Monoclinic Ba2Ca2MnCoN4 from first principles

Ba2Ca2MnCoN4 was modelled from BaCaCoN2 (C2/m; itself a constructed crystal) by replacing 50% of the Co by Mn in an ordered pattern.

VASP relaxed the cell in r2SCAN, with PBE PAW potentials (N, Ca_sv, Mn_pv, Co, Ba_sv_GW), a 520 eV cutoff, Gaussian smearing of 0.1 eV. A copy was also relaxed with PBEsol (Quantum ESPRESSO).

Computing times, on virtual CPUs of a shared AMD EPYC server
Method | k-points | One run
r2SCAN (VASP) | 8×8×5 | not given
r2SCAN (GPAW) | 8×8×5 | 70 min on 8 CPUs
PBEsol (Quantum ESPRESSO) | 8×8×5 | not given
One run is the wall time to compute the 10-atom cell from scratch, at fixed geometry with those k-points, plus any analysis of its bands, orbitals and charges, which differs between methods.

The formation energy's elemental references include antiferromagnetic fcc Mn. The spins were started parallel, and another order may lie lower.

{"space_group": "Cm (No. 8)", "abc_angstrom": [12.345, 4.993, 8.24], "angles": [90, 129.98, 90], "sites": [["N", "2a", 0.1949, 0, 0.7801], ["N", "2a", 0.8104, 0, 0.2149], ["N", "2a", 0.4815, 0, 0.8083], ["N", "2a", 0.5031, 0, 0.1783], ["Ca", "2a", 0.3073, 0, 0.1704], ["Ca", "2a", 0.6924, 0, 0.8397], ["Mn", "2a", 0.3787, 0, 0.8952], ["Co", "2a", 0.6326, 0, 0.1223], ["Ba", "2a", 0.078, 0, 0.3471], ["Ba", "2a", 0.9211, 0, 0.6437]]}

Property | Method and value
Band gap (eV) | r2SCAN gives 0.21, PBEsol gives 0.00
Formation energy (eV/atom) | r2SCAN gives −0.758, PBEsol gives −0.701
Spin moment per atom (μB) | r2SCAN gives 0.40, PBEsol gives 0.21
Volume per atom (Å³) | r2SCAN gives 19.46, PBEsol gives 18.67

The r2SCAN gap is so narrow that the bands may be crossed or inverted. PBEsol+DMFT in the program w2dynamics has no result, as it moved more charge than its fixed density allows.

At 0 K, the machine-learned potential PET-OMat-S finds no imaginary vibration in a supercell of 80 atoms.